Relaxed structures: I4/mmm MoSi2(001) on Fm-3m Cu(100)

8 cells of MoSi2(001) on 13 of Cu(100), with [1-10] along [015]; the film is strained by +0.6% and +0.6% in the plane and +0.1% along its normal. The learned potential PET-MAD placed the film on the substrate, for up to three pairs of terminations. DFT then relaxed up to 6 Å on each side of the interface, with the rest of the substrate held and the rest of the film rigid, and the same atoms of each slab alone.

The interface (91 Cu, 24 Mo and 48 Si atoms), relaxed in r2SCAN+rVV10:
163
Lattice="-7.5718 -5.0479 0 5.0479 -7.5718 0 0 0 35.84" pbc="T T F"
Cu -2.524 -10.097 6.678
Cu 0 -10.097 6.678
Cu -5.048 -7.573 6.678
Cu -2.524 -7.573 6.678
Cu 0 -7.573 6.678
Cu 2.524 -7.573 6.678
Cu -5.048 -5.049 6.678
Cu -2.524 -5.049 6.678
Cu 0 -5.049 6.678
Cu 2.524 -5.049 6.678
Cu -2.524 -2.525 6.678
Cu 0 -2.525 6.678
Cu 0 -0.001 6.678
Cu -1.263 -11.359 8.396
Cu -3.787 -8.835 8.396
Cu -1.263 -8.835 8.396
Cu 1.261 -8.835 8.396
Cu -6.31 -6.311 8.396
Cu -3.787 -6.311 8.396
Cu -1.263 -6.311 8.396
Cu 1.261 -6.311 8.396
Cu 3.785 -6.311 8.396
Cu -3.787 -3.787 8.396
Cu -1.263 -3.787 8.396
Cu 1.261 -3.787 8.396
Cu -1.263 -1.263 8.396
Cu -2.523 -10.095 10.174
Cu 0.001 -10.095 10.174
Cu -5.047 -7.571 10.174
Cu -2.523 -7.571 10.174
Cu 0.001 -7.571 10.174
Cu 2.525 -7.571 10.174
Cu -7.571 -5.047 10.174
Cu -5.047 -5.047 10.174
Cu -2.523 -5.047 10.174
Cu 0.001 -5.047 10.174
Cu 2.525 -5.047 10.174
Cu -2.523 -2.523 10.174
Cu 0.001 -2.523 10.174
Cu -1.262 -11.358 11.928
Cu -3.786 -8.834 11.928
Cu -1.262 -8.834 11.928
Cu 1.262 -8.834 11.928
Cu -6.31 -6.31 11.928
Cu -3.786 -6.31 11.928
Cu -1.262 -6.31 11.928
Cu 1.262 -6.31 11.928
Cu 3.786 -6.31 11.928
Cu -3.786 -3.786 11.928
Cu -1.262 -3.786 11.928
Cu 1.262 -3.786 11.928
Cu -1.262 -1.262 11.928
Cu -2.52 -10.098 13.704
Cu 0.052 -10.079 13.699
Cu -5.09 -7.55 13.691
Cu 2.508 -7.612 13.694
Cu -2.543 -7.521 13.697
Cu 0.022 -7.535 13.69
Cu -5.013 -5.064 13.692
Cu 2.473 -5.072 13.695
Cu -2.52 -5.022 13.743
Cu -0.026 -5.043 13.741
Cu -2.5 -2.53 13.747
Cu -0.007 -2.547 13.745
Cu 0.022 -0.053 13.698
Cu -3.881 -8.806 15.349
Cu -1.168 -11.392 15.369
Cu -1.223 -8.741 15.357
Cu 3.763 -6.406 15.361
Cu 1.229 -6.352 15.547
Cu -3.83 -6.272 15.54
Cu -1.284 -6.269 15.525
Cu -3.748 -3.762 15.538
Cu 1.22 -3.814 15.523
Cu -1.233 -1.302 15.537
Cu 1.298 -8.798 15.553
Cu -6.277 -6.34 15.56
Cu -1.264 -3.787 15.626
Cu -2.521 -10.081 16.838
Cu -2.371 -12.451 17.219
Cu -0.146 -9.943 17.195
Cu -2.685 -7.707 17.158
Cu 2.68 -5.208 17.179
Cu -5.147 -7.795 17.381
Cu 2.722 -7.67 17.382
Cu -0.21 -7.473 17.397
Cu 0.129 -4.971 17.447
Cu -4.949 -4.866 17.397
Cu -2.44 -5.185 17.455
Cu -2.647 -2.607 17.462
Cu -0.076 -2.409 17.452
Si -2.524 -10.151 19.065
Si 1.261 -7.627 19.13
Si -1.904 -6.9 19.111
Si -5.06 -6.349 19.131
Si 1.805 -4.453 19.113
Si -1.268 -3.815 19.063
Si -4.338 -3.2 19.112
Si -0.651 -0.758 19.113
Mo -0.635 -8.877 20.284
Mo -3.794 -8.243 20.282
Mo 3.143 -6.354 20.285
Mo -0.015 -5.723 20.331
Mo -3.163 -5.083 20.337
Mo -6.317 -4.465 20.287
Mo 0.624 -2.573 20.338
Mo -2.525 -1.936 20.345
Si -2.532 -10.139 21.576
Si 1.253 -7.613 21.601
Si -1.905 -7.001 21.595
Si -5.053 -6.354 21.601
Si 1.9 -4.467 21.596
Si -1.269 -3.832 21.599
Si -4.444 -3.194 21.597
Si -0.633 -0.657 21.597
Si -0.639 -8.878 22.897
Si -3.793 -8.247 22.897
Si 3.148 -6.353 22.898
Si -0.011 -5.719 22.907
Si -3.159 -5.088 22.909
Si -6.318 -4.46 22.898
Si 0.619 -2.571 22.909
Si -2.528 -1.941 22.91
Mo -2.532 -10.14 24.2
Mo 1.254 -7.616 24.2
Mo -1.901 -6.985 24.2
Mo -5.055 -6.354 24.2
Mo 1.885 -4.461 24.2
Mo -1.27 -3.83 24.2
Mo -4.425 -3.199 24.2
Mo -0.639 -0.675 24.2
Si -0.639 -8.877 25.467
Si -3.794 -8.246 25.467
Si 3.147 -6.353 25.467
Si -0.008 -5.722 25.467
Si -3.163 -5.091 25.467
Si -6.318 -4.46 25.467
Si 0.623 -2.567 25.467
Si -2.532 -1.936 25.467
Si -2.531 -10.141 26.768
Si 1.254 -7.617 26.768
Si -1.901 -6.986 26.768
Si -5.055 -6.355 26.768
Si 1.885 -4.462 26.768
Si -1.27 -3.831 26.768
Si -4.424 -3.2 26.768
Si -0.638 -0.676 26.768
Mo -0.639 -8.88 28.025
Mo -3.794 -8.249 28.025
Mo 3.147 -6.356 28.025
Mo -0.008 -5.725 28.025
Mo -3.163 -5.094 28.025
Mo -6.318 -4.463 28.025
Mo 0.623 -2.57 28.025
Mo -2.532 -1.939 28.025
Si -2.53 -10.142 29.255
Si 1.256 -7.618 29.255
Si -1.899 -6.987 29.255
Si -5.054 -6.356 29.255
Si 1.887 -4.463 29.255
Si -1.268 -3.833 29.255
Si -4.423 -3.201 29.255
Si -0.637 -0.678 29.255

The strained slab of I4/mmm MoSi2(001) alone (24 Mo and 48 Si atoms), relaxed in r2SCAN+rVV10:
72
Lattice="-7.5718 -5.0479 0 5.0479 -7.5718 0 0 0 24" pbc="T T F"
Si -2.531 -10.14 6.943
Si 1.254 -7.617 6.943
Si -1.901 -6.986 6.943
Si -5.055 -6.355 6.943
Si 1.885 -4.462 6.943
Si -1.269 -3.831 6.943
Si -4.424 -3.2 6.943
Si -0.638 -0.676 6.943
Mo -0.639 -8.879 8.132
Mo -3.793 -8.248 8.132
Mo 3.147 -6.355 8.132
Mo -0.008 -5.724 8.132
Mo -3.162 -5.093 8.132
Mo -6.317 -4.462 8.132
Mo 0.623 -2.569 8.132
Mo -2.531 -1.938 8.132
Si -2.532 -10.14 9.416
Si 1.254 -7.617 9.416
Si -1.901 -6.986 9.416
Si -5.055 -6.354 9.416
Si 1.885 -4.462 9.416
Si -1.27 -3.831 9.416
Si -4.425 -3.2 9.416
Si -0.639 -0.676 9.416
Si -0.639 -8.878 10.708
Si -3.794 -8.247 10.708
Si 3.147 -6.354 10.708
Si -0.008 -5.723 10.708
Si -3.163 -5.092 10.708
Si -6.318 -4.461 10.708
Si 0.623 -2.568 10.708
Si -2.532 -1.938 10.708
Mo -2.532 -10.14 12.004
Mo 1.254 -7.616 12.004
Mo -1.901 -6.986 12.004
Mo -5.056 -6.354 12.004
Mo 1.884 -4.462 12.004
Mo -1.27 -3.831 12.004
Mo -4.425 -3.2 12.004
Mo -0.639 -0.676 12.004
Si -0.64 -8.878 13.271
Si -3.795 -8.247 13.271
Si 3.146 -6.354 13.271
Si -0.009 -5.723 13.271
Si -3.164 -5.092 13.271
Si -6.319 -4.461 13.271
Si 0.622 -2.568 13.271
Si -2.533 -1.937 13.271
Si -2.532 -10.142 14.572
Si 1.254 -7.618 14.572
Si -1.901 -6.987 14.572
Si -5.056 -6.356 14.572
Si 1.885 -4.463 14.572
Si -1.27 -3.832 14.572
Si -4.425 -3.201 14.572
Si -0.639 -0.677 14.572
Mo -0.64 -8.881 15.829
Mo -3.795 -8.25 15.829
Mo 3.146 -6.357 15.829
Mo -0.009 -5.726 15.829
Mo -3.164 -5.095 15.829
Mo -6.319 -4.464 15.829
Mo 0.622 -2.571 15.829
Mo -2.533 -1.94 15.829
Si -2.531 -10.143 17.059
Si 1.255 -7.619 17.059
Si -1.9 -6.988 17.059
Si -5.055 -6.357 17.059
Si 1.886 -4.464 17.059
Si -1.269 -3.833 17.059
Si -4.424 -3.202 17.059
Si -0.638 -0.678 17.059
